Relaxed structures: C2/m CuAl(001) on Cmcm Sr3Sn2O7(100)

3 cells of CuAl(001) on 2 of Sr3Sn2O7(100), with [130] along [01-1]; the film is strained by −4.3% and −5.0% in the plane and +4.6% along its normal. The learned potential PET-MAD placed the film on the substrate, for up to three pairs of terminations. DFT then relaxed up to 6 Å on each side of the interface, with the rest of the substrate held and the rest of the film rigid, and the same atoms of each slab alone.

The interface (45 Al, 45 Cu, 56 O, 16 Sn and 24 Sr atoms), relaxed in r2SCAN+rVV10:
186
Lattice="5.7091 5.7909 0 -5.7091 5.7909 0 0 0 50.4" pbc="T T F"
O 1.438 1.78 6.814
O -1.439 4.007 6.814
O 1.438 7.571 6.814
O -1.439 9.798 6.814
Sr -1.438 1.554 7.034
Sr 1.43 4.234 7.035
Sr -1.438 7.345 7.034
Sr 1.43 10.025 7.035
O -2.864 5.782 8.571
O -0.008 5.796 8.558
O 2.845 5.782 8.571
O 5.701 5.796 8.558
Sn -1.427 4.35 8.813
Sn 4.282 4.35 8.813
Sn -4.283 7.228 8.812
Sn 1.426 7.228 8.812
O 0.005 2.9 9.122
O -2.849 8.678 9.13
O 0.005 8.69 9.122
O 2.86 8.678 9.13
Sr -1.428 1.466 10.842
Sr 1.431 4.325 10.841
O -1.427 4.738 10.831
O 4.282 4.738 10.831
O -4.288 6.843 10.832
O 1.421 6.843 10.832
Sr -1.428 7.257 10.842
Sr 1.431 10.116 10.841
O -2.854 2.896 12.552
O 0 2.896 12.552
O 2.854 2.895 12.552
O 0 8.686 12.552
Sn -1.427 4.349 12.848
Sn 4.282 4.349 12.848
Sn -4.282 7.233 12.848
Sn 1.427 7.233 12.848
O 0 0 13.09
O -2.854 5.791 13.09
O 0 5.791 13.09
O 2.854 5.791 13.09
Sr -1.427 1.51 14.663
Sr 1.427 4.281 14.663
Sr -1.427 7.301 14.663
Sr 1.427 10.072 14.663
O 1.427 1.758 14.874
O -1.427 4.033 14.874
O 1.427 7.549 14.874
O -1.427 9.824 14.874
O -4.282 4.654 17.046
O 1.427 4.654 17.046
O -1.427 6.928 17.046
O 4.282 6.928 17.046
Sr -1.427 4.405 17.258
Sr 4.282 4.405 17.258
Sr -4.282 7.177 17.258
Sr 1.427 7.177 17.258
O -2.854 2.896 18.83
O 0 2.896 18.83
O 2.854 2.895 18.83
O 0 8.686 18.83
Sn -1.427 1.453 19.073
Sn 1.427 4.338 19.073
Sn -1.427 7.244 19.073
Sn 1.427 10.128 19.073
O 0 0 19.368
O -2.854 5.791 19.368
O 0 5.791 19.368
O 2.854 5.791 19.368
Sr 1.407 1.436 21.067
O -1.252 1.725 21.094
O 1.486 3.954 21.094
Sr -1.458 4.325 21.055
Sr 4.269 4.391 21.105
Sr 1.375 7.249 21.116
O -1.383 7.646 21.105
O 1.249 9.828 21.114
O -0.124 5.66 22.809
O -2.994 5.907 22.829
O 2.778 5.91 22.852
O -2.723 3.019 23.005
Sn -1.416 1.461 23.125
Sn 1.459 4.324 23.096
Sn -1.418 7.239 23.123
Sn 1.416 10.098 23.153
O 0.173 2.724 23.337
O -0.151 11.424 23.29
O -2.698 8.79 23.423
O 0.128 8.534 23.498
Sr -1.382 4.316 24.702
Sr -4.137 7.143 24.986
Sr 1.498 7.167 25.041
Sr 4.116 4.448 25.149
O 1.486 4.682 25.082
O -3.852 4.472 25.191
O -1.577 6.762 25.2
O 4.005 7.357 25.231
Cu 0.636 4.292 26.89
Al -1.249 2.041 26.956
Al -3.923 4.32 27.006
Al -1.237 6.521 26.983
Cu 0.375 0.434 27.637
Cu 0.377 8.178 27.61
Cu -1.54 4.287 28.073
Al -0.706 10.091 28.157
Al 1.203 2.465 28.321
Al 1.166 6.14 28.364
Cu 2.563 4.308 28.721
Cu -3.166 6.095 28.698
Cu 2.538 8.293 28.691
Cu 3.949 6.294 28.844
Cu -1.767 8.1 28.825
Al -1.156 2.55 30.074
Al -5.209 6.083 30.141
Al -1.168 6.053 30.088
Al 0.489 8.315 30.13
Al 0.853 4.301 30.437
Al -3.195 4.296 30.582
Al 4.058 4.304 30.615
Al 2.492 6.582 30.793
Al -3.216 7.829 30.785
Cu 0.423 2.351 31.95
Cu 0.437 10.092 31.931
Cu -1.14 4.301 31.954
Cu 0.422 6.253 31.951
Cu 4.581 6.273 31.985
Cu -1.129 8.124 31.986
Al 1.062 4.302 33.344
Al -4.647 6.232 33.344
Al 1.062 8.162 33.344
Al -1.792 2.372 33.367
Cu -3.218 4.301 33.356
Al 3.917 4.303 33.367
Al -1.792 6.233 33.367
Cu 2.491 6.231 33.356
Cu -3.218 8.161 33.356
Cu 0.405 2.377 34.701
Cu 0.406 6.238 34.701
Cu 0.405 10.098 34.701
Cu -1.175 4.295 34.773
Cu 4.534 6.225 34.773
Cu -1.176 8.156 34.773
Al -3.175 4.312 36.057
Al 2.534 6.243 36.057
Al -3.175 8.173 36.057
Al 0.621 4.303 36.29
Al -5.088 6.233 36.29
Al 0.621 8.164 36.29
Al -1.289 2.362 36.52
Al -1.289 6.223 36.52
Al -1.289 10.083 36.52
Cu 2.422 4.308 37.805
Cu -3.287 6.239 37.805
Cu 2.422 8.169 37.805
Cu 0.842 2.367 37.875
Cu 0.842 6.227 37.875
Cu 0.842 10.088 37.875
Al 0.178 0.441 39.228
Cu -1.245 2.371 39.185
Al -2.661 4.304 39.192
Al 0.178 4.301 39.228
Cu -1.245 6.232 39.185
Al 3.048 6.235 39.192
Al -2.661 8.165 39.192
Al 0.178 8.162 39.228
Cu -1.245 10.092 39.185
Cu 2.402 4.301 40.547
Cu -3.307 6.231 40.547
Cu 2.402 8.162 40.547
Cu 0.809 2.372 40.565
Cu 0.809 6.233 40.565
Cu 0.809 10.093 40.565
Al -1.188 2.372 41.917
Al -1.188 6.232 41.917
Al -1.188 10.093 41.917
Al -3.197 4.302 42.2
Al 2.512 6.232 42.2
Al -3.197 8.163 42.2
Al 0.666 4.301 42.315
Al -5.043 6.231 42.315
Al 0.666 8.162 42.315
Cu -1.322 4.302 43.575
Cu 2.77 4.301 43.643
Cu -2.939 6.231 43.643
Cu 4.387 6.232 43.575
Cu -1.322 8.163 43.575
Cu 2.77 8.161 43.643

The strained slab of C2/m CuAl(001) alone (45 Al and 45 Cu atoms), relaxed in r2SCAN+rVV10:
90
Lattice="5.7091 5.7909 0 -5.7091 5.7909 0 0 0 30.24" pbc="T T F"
Al -0.909 2.372 7.077
Cu 0.518 4.303 7.075
Cu -5.192 6.233 7.075
Al -0.909 6.233 7.077
Cu 0.518 8.164 7.075
Al -0.909 10.094 7.076
Al 1.928 2.373 7.157
Al -3.781 4.303 7.157
Al 1.928 6.233 7.157
Cu -1.561 4.303 8.329
Cu 4.148 6.233 8.329
Cu -1.561 8.163 8.329
Cu 2.59 4.303 8.394
Cu -3.119 6.233 8.394
Cu 2.59 8.163 8.394
Al 0.575 4.302 9.668
Al -5.133 6.234 9.669
Al 0.576 8.163 9.669
Al -1.329 2.373 9.941
Al -1.328 6.233 9.941
Al -1.326 10.094 9.939
Al -3.243 4.303 10.191
Al 2.467 6.232 10.192
Al -3.242 8.164 10.192
Cu 0.47 2.372 11.468
Cu -1.121 4.303 11.518
Cu 0.47 6.233 11.468
Cu 4.588 6.233 11.518
Cu -1.121 8.164 11.518
Cu 0.47 10.094 11.468
Al -1.779 2.373 12.889
Cu -3.205 4.301 12.878
Al 1.076 4.302 12.866
Al 3.93 4.303 12.889
Al -4.634 6.233 12.866
Al -1.779 6.234 12.889
Cu 2.504 6.232 12.878
Cu -3.205 8.162 12.878
Al 1.075 8.163 12.866
Cu 0.419 2.377 14.223
Cu 0.419 6.238 14.223
Cu 0.419 10.099 14.223
Cu -1.162 4.296 14.294
Cu 4.547 6.226 14.294
Cu -1.162 8.156 14.294
Al -3.162 4.313 15.579
Al 2.547 6.243 15.579
Al -3.162 8.174 15.579
Al 0.634 4.303 15.812
Al -5.075 6.234 15.812
Al 0.634 8.164 15.812
Al -1.276 2.363 16.042
Al -1.276 6.223 16.042
Al -1.276 10.084 16.042
Cu 2.435 4.309 17.327
Cu -3.274 6.239 17.327
Cu 2.435 8.169 17.327
Cu 0.855 2.367 17.397
Cu 0.855 6.228 17.397
Cu 0.855 10.088 17.397
Al 0.191 0.441 18.75
Cu -1.232 2.371 18.707
Al -2.648 4.305 18.714
Al 0.191 4.302 18.75
Cu -1.232 6.232 18.707
Al 3.062 6.235 18.714
Al -2.648 8.166 18.714
Al 0.191 8.162 18.75
Cu -1.232 10.093 18.707
Cu 0.822 2.373 20.087
Cu 2.415 4.302 20.068
Cu -3.294 6.232 20.068
Cu 0.822 6.233 20.087
Cu 2.415 8.162 20.068
Cu 0.822 10.094 20.087
Al -1.175 2.372 21.439
Al -1.175 6.233 21.439
Al -1.175 10.093 21.439
Al -3.184 4.303 21.722
Al 2.525 6.233 21.722
Al -3.184 8.163 21.722
Al 0.679 4.302 21.837
Al -5.03 6.232 21.837
Al 0.679 8.162 21.837
Cu -1.309 4.303 23.097
Cu 4.4 6.233 23.097
Cu -1.309 8.163 23.097
Cu 2.783 4.301 23.165
Cu -2.926 6.232 23.165
Cu 2.783 8.162 23.165

The interface (45 Al, 45 Cu, 56 O, 16 Sn and 24 Sr atoms), relaxed in r2SCAN+rVV10:
186
Lattice="5.7091 5.7909 0 -5.7091 5.7909 0 0 0 50.4" pbc="T T F"
O 1.438 1.78 6.964
O -1.439 4.007 6.964
O 1.438 7.571 6.964
O -1.439 9.798 6.964
Sr -1.438 1.554 7.184
Sr 1.43 4.234 7.185
Sr -1.438 7.345 7.184
Sr 1.43 10.025 7.185
O -2.864 5.782 8.721
O -0.008 5.796 8.708
O 2.845 5.782 8.721
O 5.701 5.796 8.708
Sn -1.427 4.35 8.963
Sn 4.282 4.35 8.963
Sn -4.283 7.228 8.962
Sn 1.426 7.228 8.962
O 0.005 2.9 9.272
O -2.849 8.678 9.28
O 0.005 8.69 9.272
O 2.86 8.678 9.28
Sr -1.428 1.466 10.992
Sr 1.431 4.325 10.991
O -1.427 4.738 10.981
O 4.282 4.738 10.981
O -4.288 6.843 10.982
O 1.421 6.843 10.982
Sr -1.428 7.257 10.992
Sr 1.431 10.116 10.991
O -2.854 2.896 12.702
O 0 2.896 12.702
O 2.854 2.895 12.702
O 0 8.686 12.702
Sn -1.427 4.349 12.998
Sn 4.282 4.349 12.998
Sn -4.282 7.233 12.998
Sn 1.427 7.233 12.998
O 0 0 13.24
O -2.854 5.791 13.24
O 0 5.791 13.24
O 2.854 5.791 13.24
Sr -1.427 1.51 14.813
Sr 1.427 4.281 14.813
Sr -1.427 7.301 14.813
Sr 1.427 10.072 14.813
O 1.427 1.758 15.024
O -1.427 4.033 15.024
O 1.427 7.549 15.024
O -1.427 9.824 15.024
O -4.282 4.654 17.196
O 1.427 4.654 17.196
O -1.427 6.928 17.196
O 4.282 6.928 17.196
Sr -1.427 4.405 17.408
Sr 4.282 4.405 17.408
Sr -4.282 7.177 17.408
Sr 1.427 7.177 17.408
O -2.854 2.896 18.981
O 0 2.896 18.981
O 2.854 2.895 18.981
O 0 8.686 18.981
Sn -1.427 1.453 19.223
Sn 1.427 4.338 19.223
Sn -1.427 7.244 19.223
Sn 1.427 10.128 19.223
O 0 0 19.518
O -2.854 5.791 19.518
O 0 5.791 19.518
O 2.854 5.791 19.518
O -1.504 1.858 21.244
O 1.346 3.98 21.245
Sr -1.381 4.359 21.218
Sr -4.234 7.239 21.243
O -1.476 7.594 21.238
O 1.443 9.735 21.232
Sr -1.369 10.144 21.212
Sr 1.463 7.215 21.272
O 0.088 0.115 22.862
O -2.694 5.608 22.994
O 2.973 5.639 22.951
O 0.112 5.929 23.088
Sn 1.403 10.141 23.239
Sn 1.41 4.326 23.274
Sn 4.26 7.248 23.256
Sn -1.481 7.253 23.258
O -0.153 8.808 23.39
O 2.626 2.697 23.456
O -0.186 3.064 23.528
O 2.668 8.527 23.591
Sr 4.271 4.407 24.944
Sr -1.564 4.465 25.052
O -4.406 4.783 25.225
O 4.434 6.842 25.239
Sr 1.23 7.122 25.162
Sr 1.249 1.499 25.325
O 1.548 4.636 25.306
O -1.437 7.05 25.302
Cu -1.725 7.961 27.1
Cu 2.232 4.447 27.208
Cu 4.155 6.464 27.179
Cu 1.065 10.155 27.168
Cu 2.417 8.199 27.669
Cu -1.998 4.411 27.797
Al -1.345 10.161 28.478
Al 0.251 4.642 28.631
Al 0.262 8.02 28.619
Al -1.261 2.394 28.814
Al -5.061 6.274 28.799
Al 2.204 2.727 28.971
Al -1.947 6.384 29.021
Al 2.336 6.247 29.108
Al -3.554 4.046 29.5
Cu -1.433 8.306 30.436
Cu 0.306 2.478 30.513
Cu -1.357 4.386 30.511
Cu 0.195 6.336 30.475
Cu 4.373 6.317 30.474
Cu 0.107 10.187 30.522
Al 0.843 4.421 31.842
Cu 2.286 6.34 31.848
Al 0.82 8.256 31.816
Al -1.967 2.448 31.857
Cu 2.29 2.481 31.9
Al 3.7 4.411 31.881
Al -4.851 6.322 31.855
Al -1.987 6.339 31.897
Cu -3.427 4.379 31.968
Cu 0.203 2.476 33.216
Cu 0.203 6.337 33.216
Cu 0.203 10.197 33.216
Cu -1.378 4.394 33.288
Cu 4.331 6.324 33.288
Cu -1.378 8.255 33.288
Al 2.332 2.481 34.572
Al -3.377 4.412 34.572
Al 2.332 6.342 34.572
Al 0.419 0.541 34.805
Al 0.419 4.402 34.805
Al 0.419 8.262 34.805
Al -1.491 2.461 35.035
Al 4.218 4.392 35.035
Al -1.491 6.322 35.035
Cu 2.22 4.407 36.32
Cu -3.489 6.338 36.32
Cu 2.22 8.268 36.32
Cu 0.639 2.466 36.39
Cu 0.639 6.326 36.39
Cu 0.639 10.187 36.39
Al -0.02 0.541 37.749
Cu -1.445 2.47 37.737
Al -2.874 4.401 37.725
Al -0.02 4.402 37.749
Cu 4.264 4.4 37.737
Cu -1.445 6.33 37.737
Al 2.835 6.331 37.725
Al -2.874 8.261 37.725
Al -0.02 8.262 37.749
Cu 0.607 2.471 39.121
Cu 2.177 4.401 39.08
Cu -3.532 6.331 39.08
Cu 0.607 6.331 39.121
Cu 2.177 8.261 39.08
Cu 0.607 10.192 39.121
Al -1.396 2.47 40.393
Al 4.313 4.4 40.393
Al -1.396 6.331 40.393
Al 2.404 2.47 40.639
Al -3.305 4.4 40.639
Al 2.404 6.33 40.639
Al 0.492 0.539 40.889
Al 0.492 4.4 40.889
Al 0.492 8.261 40.889
Cu -1.521 4.4 42.186
Cu 2.648 4.4 42.237
Cu -3.061 6.331 42.237
Cu 4.188 6.33 42.186
Cu -1.521 8.26 42.186
Cu 2.648 8.261 42.237
Al -0.864 2.47 43.469
Al 1.993 2.471 43.535
Al -3.716 4.401 43.535
Cu 0.554 4.402 43.505
Cu -5.155 6.332 43.505
Al -0.864 6.331 43.469
Al 1.993 6.331 43.535
Cu 0.554 8.263 43.505
Al -0.864 10.191 43.469

The strained slab of C2/m CuAl(001) alone (45 Al and 45 Cu atoms), relaxed in r2SCAN+rVV10:
90
Lattice="5.7091 5.7909 0 -5.7091 5.7909 0 0 0 30.24" pbc="T T F"
Cu -2.053 4.487 7.023
Cu 4.268 6.308 6.978
Cu -1.773 8.49 7
Cu 0.6 10.107 7.046
Cu 2.38 4.698 7.092
Cu 2.376 8.171 7.068
Al 0.191 4.826 8.082
Al 0.25 8.004 8.23
Al -1.249 2.522 8.265
Al -5.003 6.378 8.419
Al 4.294 4.503 8.522
Al -2.028 6.445 8.49
Al 2.155 2.869 8.759
Al 2.334 6.451 8.867
Al -3.476 4.057 8.954
Cu -1.355 4.455 10.047
Cu 0.24 2.533 10.122
Cu 0.169 6.386 10.075
Cu 4.415 6.405 10.123
Cu -1.395 8.334 10.091
Cu 0.241 10.255 10.18
Al 0.822 4.482 11.439
Al -1.958 2.525 11.468
Cu 2.29 2.562 11.511
Cu -3.405 4.434 11.539
Al 3.742 4.474 11.499
Al -4.831 6.398 11.506
Al -1.981 6.389 11.497
Cu 2.292 6.394 11.502
Al 0.828 8.301 11.453
Cu 0.206 2.538 12.846
Cu 0.206 6.398 12.846
Cu 0.206 10.259 12.846
Cu -1.375 4.456 12.918
Cu 4.334 6.386 12.918
Cu -1.375 8.316 12.918
Al 2.335 2.543 14.202
Al -3.374 4.473 14.202
Al 2.335 6.403 14.202
Al 0.422 0.603 14.435
Al 0.422 4.463 14.435
Al 0.422 8.324 14.435
Al -1.488 2.523 14.665
Al 4.221 4.453 14.665
Al -1.488 6.383 14.665
Cu 0.642 2.527 16.02
Cu 2.223 4.469 15.95
Cu -3.486 6.399 15.95
Cu 0.642 6.388 16.02
Cu 2.223 8.33 15.95
Cu 0.642 10.248 16.02
Al -0.017 0.603 17.379
Cu -1.442 2.531 17.367
Al -2.871 4.463 17.355
Al -0.017 4.463 17.379
Cu 4.267 4.462 17.367
Cu -1.443 6.392 17.367
Al 2.838 6.393 17.355
Al -2.871 8.323 17.355
Al -0.017 8.324 17.379
Cu 2.18 4.462 18.71
Cu -3.529 6.392 18.71
Cu 2.18 8.323 18.71
Cu 0.61 2.532 18.751
Cu 0.61 6.393 18.751
Cu 0.61 10.254 18.751
Al -1.393 2.532 20.023
Al 4.316 4.462 20.023
Al -1.393 6.392 20.023
Al 2.407 2.531 20.269
Al -3.302 4.462 20.269
Al 2.407 6.392 20.269
Al 0.495 0.601 20.519
Al 0.495 4.462 20.519
Al 0.495 8.322 20.519
Cu -1.518 4.461 21.816
Cu 4.191 6.392 21.816
Cu -1.518 8.322 21.816
Cu 2.651 4.462 21.867
Cu -3.058 6.392 21.867
Cu 2.651 8.322 21.867
Cu 0.557 0.603 23.135
Al -0.861 2.532 23.099
Cu 0.557 4.463 23.135
Al -0.861 6.392 23.099
Cu 0.557 8.324 23.135
Al -0.861 10.253 23.099
Al 1.996 2.532 23.165
Al -3.713 4.463 23.165
Al 1.996 6.393 23.165

The interface (45 Al, 45 Cu, 56 O, 16 Sn and 24 Sr atoms), relaxed in r2SCAN+rVV10:
186
Lattice="5.7091 5.7909 0 -5.7091 5.7909 0 0 0 50.4" pbc="T T F"
O 1.438 1.78 6.895
O -1.439 4.007 6.895
O 1.438 7.571 6.895
O -1.439 9.798 6.895
Sr -1.438 1.554 7.115
Sr 1.43 4.234 7.116
Sr -1.438 7.345 7.115
Sr 1.43 10.025 7.116
O -0.008 5.796 8.639
O 5.701 5.796 8.639
O -2.864 5.782 8.652
O 2.845 5.782 8.652
Sn -1.427 4.35 8.894
Sn 4.282 4.35 8.894
Sn -4.283 7.228 8.893
Sn 1.426 7.228 8.893
O 0.005 2.9 9.203
O -2.849 8.678 9.211
O 0.005 8.69 9.203
O 2.86 8.678 9.211
Sr -1.428 1.466 10.923
Sr 1.431 4.325 10.922
O -1.427 4.738 10.912
O 4.282 4.738 10.912
O -4.288 6.843 10.913
O 1.421 6.843 10.913
Sr -1.428 7.257 10.923
Sr 1.431 10.116 10.922
O -2.854 2.896 12.633
O 0 2.896 12.633
O 2.854 2.895 12.633
O 0 8.686 12.633
Sn -1.427 4.349 12.929
Sn 4.282 4.349 12.929
Sn -4.282 7.233 12.929
Sn 1.427 7.233 12.929
O 0 0 13.171
O -2.854 5.791 13.171
O 0 5.791 13.171
O 2.854 5.791 13.171
Sr -1.427 1.51 14.744
Sr 1.427 4.281 14.744
Sr -1.427 7.301 14.744
Sr 1.427 10.072 14.744
O 1.427 1.758 14.956
O -1.427 4.033 14.956
O 1.427 7.549 14.956
O -1.427 9.824 14.956
O -4.282 4.654 17.128
O 1.427 4.654 17.128
O -1.427 6.928 17.128
O 4.282 6.928 17.128
Sr -1.427 4.405 17.339
Sr 4.282 4.405 17.339
Sr -4.282 7.177 17.339
Sr 1.427 7.177 17.339
O -2.854 2.896 18.912
O 0 2.896 18.912
O 2.854 2.895 18.912
O 0 8.686 18.912
Sn -1.427 1.453 19.154
Sn 1.427 4.338 19.154
Sn -1.427 7.244 19.154
Sn 1.427 10.128 19.154
O 0 0 19.45
O -2.854 5.791 19.45
O 0 5.791 19.45
O 2.854 5.791 19.45
Sr 1.358 1.427 21.161
O -1.448 1.806 21.177
O 1.473 3.96 21.166
Sr -1.455 4.334 21.178
Sr 4.225 4.367 21.164
Sr 1.383 7.249 21.155
O -1.363 7.641 21.167
O 1.544 9.767 21.177
O -0.136 5.655 22.944
O -2.963 5.987 22.929
O 2.662 5.958 22.918
O -0.107 11.437 22.859
Sn 1.443 4.324 23.175
Sn -4.204 4.364 23.194
Sn 4.266 7.205 23.206
Sn -1.395 7.283 23.177
O 0.124 2.744 23.311
O 0.23 8.547 23.387
O -2.654 8.884 23.418
O -2.662 3.051 23.511
Sr 1.333 1.46 24.963
Sr 1.476 7.08 25.029
Sr -1.066 10.06 25.044
Sr -1.307 4.504 25.061
O 1.254 4.535 25.203
O -4.287 4.807 25.204
O 4.322 6.732 25.205
O -1.288 7.058 25.215
Cu 2.051 3.987 26.942
Cu -2.007 7.585 27.004
Cu -3.723 5.442 27.194
Cu 3.733 6.103 27.181
Cu -2.132 3.757 27.725
Cu 2.144 7.781 27.767
Al 1.638 1.918 28.442
Al -1.65 9.648 28.463
Al 1.543 5.723 28.651
Al -1.526 5.807 28.656
Cu 0.061 3.873 28.795
Cu -0.053 7.686 28.816
Cu 0.003 11.552 28.753
Al -1.272 1.911 28.913
Al 1.321 9.643 28.945
Cu 3.646 5.747 30.129
Cu -2.075 7.73 30.115
Cu 2.05 3.822 30.182
Cu -2.064 3.857 30.226
Cu -3.664 5.826 30.182
Cu 2.041 7.673 30.261
Al 0.059 3.831 31.48
Al -5.662 5.79 31.458
Al 0.04 7.714 31.487
Al -1.868 1.899 31.747
Al -1.846 5.798 31.693
Al -1.843 9.634 31.687
Al -3.786 3.86 31.979
Al 1.932 5.758 31.953
Al -3.772 7.71 31.956
Cu -0.072 1.923 33.243
Cu -0.072 5.783 33.243
Cu -0.072 9.644 33.243
Cu -1.653 3.841 33.313
Cu 4.056 5.772 33.313
Cu -1.653 7.702 33.313
Al 0.543 3.846 34.648
Al -5.166 5.777 34.648
Al 0.543 7.707 34.648
Cu -3.738 3.845 34.66
Al 3.397 3.847 34.672
Al -2.312 5.778 34.672
Cu 1.971 5.776 34.66
Cu -3.738 7.706 34.66
Al 3.397 7.708 34.672
Cu -0.114 1.921 36.005
Cu -0.114 5.782 36.005
Cu -0.114 9.643 36.005
Cu -1.695 3.84 36.077
Cu 4.014 5.77 36.077
Cu -1.695 7.7 36.077
Al -3.694 3.857 37.361
Al 2.015 5.787 37.361
Al -3.694 7.718 37.361
Al 0.102 3.847 37.594
Al -5.607 5.778 37.594
Al 0.102 7.708 37.594
Al -1.808 1.907 37.824
Al -1.808 5.767 37.824
Al -1.808 9.628 37.824
Cu 0.326 1.916 39.139
Cu 1.9 3.849 39.103
Cu -3.809 5.779 39.103
Cu 0.326 5.777 39.139
Cu 1.9 7.709 39.103
Cu 0.326 9.638 39.139
Cu -1.753 1.915 40.46
Al -3.183 3.847 40.519
Al -0.327 3.847 40.532
Cu -1.753 5.776 40.46
Al 2.526 5.777 40.519
Al 5.382 5.777 40.532
Al -3.183 7.708 40.519
Al -0.327 7.707 40.532
Cu -1.753 9.636 40.46
Cu 0.325 1.916 41.893
Cu 1.869 3.846 41.869
Cu -3.84 5.777 41.869
Cu 0.325 5.777 41.893
Cu 1.869 7.707 41.869
Cu 0.325 9.637 41.893
Al -1.764 1.915 43.089
Al -1.764 5.776 43.089
Al -1.764 9.637 43.089
Al -3.598 3.846 43.615
Al 0.089 3.846 43.615
Al -5.62 5.776 43.615
Al 2.111 5.776 43.615
Al -3.598 7.707 43.615
Al 0.089 7.706 43.615

The strained slab of C2/m CuAl(001) alone (45 Al and 45 Cu atoms), relaxed in r2SCAN+rVV10:
90
Lattice="5.7091 5.7909 0 -5.7091 5.7909 0 0 0 30.24" pbc="T T F"
Cu -2.11 3.853 6.997
Cu 2.141 3.853 7.002
Cu -3.568 5.783 7.002
Cu 3.599 5.784 6.997
Cu -2.11 7.714 6.997
Cu 2.141 7.714 7.002
Al -1.404 1.923 8.257
Al 1.451 1.923 8.268
Al -1.404 5.783 8.257
Al 1.451 5.783 8.268
Al -1.404 9.644 8.257
Al 1.451 9.644 8.268
Cu 0.018 3.853 8.438
Cu -5.691 5.783 8.438
Cu 0.018 7.714 8.438
Cu -2.057 3.853 9.734
Cu 3.652 5.783 9.734
Cu -2.057 7.713 9.734
Cu 2.075 3.853 9.778
Cu -3.634 5.783 9.778
Cu 2.075 7.714 9.778
Al 0.076 3.854 11.064
Al -5.633 5.784 11.064
Al 0.076 7.715 11.064
Al -1.825 1.922 11.278
Al -1.825 5.782 11.278
Al -1.825 9.643 11.278
Al -3.756 3.853 11.535
Al 1.953 5.783 11.535
Al -3.756 7.714 11.535
Cu -0.05 1.93 12.818
Cu -0.05 5.79 12.818
Cu -0.05 9.651 12.818
Cu -1.631 3.848 12.889
Cu 4.078 5.779 12.889
Cu -1.631 7.709 12.889
Cu -3.716 3.852 14.235
Al 0.565 3.853 14.224
Al 3.419 3.854 14.247
Al -5.144 5.784 14.224
Al -2.29 5.785 14.247
Cu 1.993 5.783 14.235
Cu -3.716 7.713 14.235
Al 0.565 7.714 14.224
Al 3.419 7.715 14.247
Cu -0.092 1.928 15.58
Cu -0.092 5.789 15.58
Cu -0.092 9.65 15.58
Cu -1.673 3.847 15.652
Cu 4.036 5.777 15.652
Cu -1.673 7.707 15.652
Al -3.672 3.864 16.936
Al 2.037 5.794 16.936
Al -3.672 7.724 16.936
Al 0.124 3.854 17.17
Al -5.585 5.785 17.17
Al 0.124 7.715 17.17
Al -1.787 1.914 17.399
Al -1.787 5.774 17.399
Al -1.787 9.635 17.399
Cu 0.348 1.923 18.714
Cu 1.922 3.856 18.678
Cu -3.787 5.786 18.678
Cu 0.348 5.784 18.714
Cu 1.922 7.716 18.678
Cu 0.348 9.645 18.714
Cu -1.731 1.922 20.035
Cu -1.731 5.783 20.035
Cu -1.731 9.643 20.035
Al -3.161 3.854 20.094
Al -0.305 3.854 20.107
Al 2.548 5.784 20.094
Al 5.404 5.784 20.107
Al -3.161 7.715 20.094
Al -0.305 7.714 20.107
Cu 1.891 3.853 21.444
Cu -3.818 5.784 21.444
Cu 1.891 7.714 21.444
Cu 0.347 1.923 21.468
Cu 0.347 5.784 21.468
Cu 0.347 9.644 21.468
Al -1.742 1.922 22.664
Al -1.742 5.783 22.664
Al -1.742 9.644 22.664
Al -3.576 3.853 23.191
Al 0.111 3.853 23.19
Al -5.598 5.783 23.19
Al 2.133 5.783 23.191
Al -3.576 7.714 23.191
Al 0.111 7.713 23.19
